Relaxed surfaces of PtVO4 (I41md)

Miller indices refer to the conventional cell with roughly a = 6.4 Å, c = 6.2 Å. A slab's termination, or an adsorbate's site, needn't be the most stable one. Unless it was free, the lattice is the bulk crystal's, which may come from another functional.

A (100) slab (48 O, 12 Pt and 12 V atoms, net moment 2 μB), relaxed in RPBE:
72
Lattice="8.9661 0 0 -0.481 8.9547 0 0 0 23.6102" pbc="T T F"
O 3.105 3.28 7.179
O 7.35 7.755 7.176
O 1.147 1.214 7.365
O 5.392 5.689 7.368
V 2.163 2.317 8.225
V 6.441 6.764 8.224
O 3.686 0.94 8.31
Pt 7.678 3.373 8.286
O 0.732 3.724 8.304
O 7.92 5.409 8.305
Pt 2.964 7.859 8.292
O 4.984 8.21 8.311
O 7.396 1.334 8.374
O 5.657 2.983 8.377
O 2.682 5.816 8.38
O 0.94 7.467 8.378
Pt 4.226 4.46 8.53
Pt 8.469 8.938 8.528
V 5.523 1.097 8.719
V 0.812 5.59 8.723
O 3.082 3.26 9.74
O 7.332 7.731 9.739
O 1.029 1.09 9.861
O 5.272 5.562 9.865
O 5.555 1.132 10.483
O 0.835 5.613 10.483
O 7.595 3.284 10.632
O 2.873 7.763 10.631
O 7.992 0.869 11.805
V 1.01 1.065 11.805
O 2.937 1.308 11.805
V 6.682 2.321 11.805
O 1.147 3.003 11.805
Pt 3.141 3.316 11.805
O 5.164 3.551 11.805
Pt 8.709 4.459 11.805
O 3.268 5.349 11.805
V 5.254 5.542 11.805
O 7.18 5.784 11.805
V 1.963 6.798 11.805
O 5.39 7.48 11.805
Pt 7.385 7.793 11.805
O 0.441 8.031 11.805
Pt 3.986 8.938 11.805
O 7.595 3.284 12.978
O 2.873 7.763 12.979
O 5.555 1.132 13.127
O 0.835 5.613 13.127
O 1.029 1.09 13.749
O 5.272 5.562 13.745
O 3.082 3.26 13.87
O 7.332 7.731 13.871
V 5.523 1.097 14.891
V 0.812 5.59 14.887
Pt 4.226 4.46 15.08
Pt 8.469 8.938 15.082
O 7.396 1.334 15.236
O 5.657 2.983 15.233
O 2.682 5.816 15.23
O 0.94 7.467 15.232
O 3.686 0.94 15.3
Pt 7.678 3.373 15.324
O 0.732 3.724 15.307
O 7.92 5.409 15.305
Pt 2.964 7.859 15.318
O 4.984 8.21 15.299
V 2.163 2.317 15.386
V 6.441 6.764 15.386
O 1.147 1.214 16.245
O 5.392 5.689 16.242
O 3.105 3.28 16.431
O 7.35 7.755 16.434

A (100) slab with N added as an adsorbate (1 N, 48 O, 12 Pt and 12 V atoms, net moment 2.9 μB), relaxed in RPBE with the first 44 atoms held:
73
Lattice="8.9661 0 0 -0.481 8.9547 0 0 0 23.6102" pbc="T T F"
O 7.346 7.769 5.878
O 3.108 3.275 5.971
O 1.151 1.202 6.071
O 5.391 5.703 6.155
O 3.673 0.903 7.025
V 2.239 2.19 6.979
Pt 7.69 3.41 7.039
V 6.39 6.867 6.954
Pt 2.946 7.828 7.019
O 4.97 8.19 7.049
O 7.419 1.358 7.113
O 5.664 3.003 7.143
O 0.74 3.762 7.053
O 7.93 5.449 7.071
O 2.66 5.801 7.133
O 0.931 7.453 7.092
Pt 8.476 8.945 7.249
Pt 4.214 4.452 7.3
V 5.568 1.132 7.48
V 0.777 5.55 7.463
O 3.087 3.228 8.494
O 7.324 7.76 8.475
O 1.073 1.113 8.554
O 5.22 5.52 8.676
O 5.581 1.126 9.233
O 0.812 5.618 9.234
O 7.589 3.291 9.378
O 2.871 7.752 9.382
O 8.04 0.887 10.555
V 0.985 1.032 10.555
O 2.924 1.294 10.555
V 6.626 2.388 10.555
O 1.138 2.99 10.555
Pt 3.125 3.295 10.555
O 5.151 3.511 10.555
Pt 8.713 4.457 10.555
O 3.227 5.326 10.555
V 5.29 5.585 10.555
O 7.193 5.798 10.555
V 2.018 6.733 10.555
O 5.399 7.494 10.555
Pt 7.397 7.813 10.555
O 0.445 8.076 10.555
Pt 3.979 8.936 10.555
O 7.6 3.266 11.719
O 2.861 7.761 11.725
O 5.593 1.119 11.91
O 0.791 5.627 11.869
O 5.181 5.522 12.421
O 1.137 1.109 12.634
O 3.103 3.188 12.61
O 7.313 7.81 12.638
V 5.617 1.051 13.647
V 0.756 5.675 13.703
Pt 4.191 4.445 13.798
O 7.734 5.444 13.76
O 0.695 3.594 13.917
Pt 8.478 8.948 13.907
O 5.671 3.044 14.03
O 2.654 5.775 13.956
O 4.979 8.164 14.024
O 7.407 1.361 14.148
V 2.305 1.99 14.12
Pt 7.605 3.437 14.146
V 6.429 6.781 14.139
O 0.932 7.472 14.076
Pt 2.976 7.787 14.114
O 3.723 0.831 14.176
O 5.356 5.697 14.957
O 1.175 1.157 15.126
O 3.071 3.23 15.053
N 0.358 4.198 15.088
O 7.345 7.722 15.226

A (100) slab (48 O, 12 Pt and 12 V atoms, net moment 1.9 μB), relaxed in RPBE with the first 44 atoms held:
72
Lattice="8.9661 0 0 -0.481 8.9547 0 0 0 23.6102" pbc="T T F"
O 7.346 7.769 5.878
O 3.108 3.275 5.971
O 1.151 1.202 6.071
O 5.391 5.703 6.155
O 3.673 0.903 7.025
V 2.239 2.19 6.979
Pt 7.69 3.41 7.039
V 6.39 6.867 6.954
Pt 2.946 7.828 7.019
O 4.97 8.19 7.049
O 7.419 1.358 7.113
O 5.664 3.003 7.143
O 0.74 3.762 7.053
O 7.93 5.449 7.071
O 2.66 5.801 7.133
O 0.931 7.453 7.092
Pt 8.476 8.945 7.249
Pt 4.214 4.452 7.3
V 5.568 1.132 7.48
V 0.777 5.55 7.463
O 3.087 3.228 8.494
O 7.324 7.76 8.475
O 1.073 1.113 8.554
O 5.22 5.52 8.676
O 5.581 1.126 9.233
O 0.812 5.618 9.234
O 7.589 3.291 9.378
O 2.871 7.752 9.382
O 8.04 0.887 10.555
V 0.985 1.032 10.555
O 2.924 1.294 10.555
V 6.626 2.388 10.555
O 1.138 2.99 10.555
Pt 3.125 3.295 10.555
O 5.151 3.511 10.555
Pt 8.713 4.457 10.555
O 3.227 5.326 10.555
V 5.29 5.585 10.555
O 7.193 5.798 10.555
V 2.018 6.733 10.555
O 5.399 7.494 10.555
Pt 7.397 7.813 10.555
O 0.445 8.076 10.555
Pt 3.979 8.936 10.555
O 7.588 3.293 11.731
O 2.872 7.752 11.727
O 5.582 1.127 11.876
O 0.813 5.619 11.876
O 5.226 5.525 12.438
O 1.075 1.118 12.559
O 3.086 3.226 12.616
O 7.321 7.759 12.636
V 5.566 1.13 13.63
V 0.78 5.554 13.647
Pt 4.214 4.451 13.809
Pt 8.474 8.946 13.86
O 7.416 1.358 13.997
O 5.662 3.002 13.962
O 7.928 5.449 14.038
O 2.66 5.8 13.974
O 0.931 7.454 14.017
O 3.674 0.903 14.087
V 2.233 2.19 14.128
Pt 7.688 3.413 14.071
O 0.736 3.766 14.062
Pt 2.948 7.829 14.089
O 4.97 8.19 14.057
V 6.391 6.859 14.154
O 1.149 1.2 15.04
O 5.387 5.701 14.957
O 3.105 3.274 15.135
O 7.34 7.767 15.23
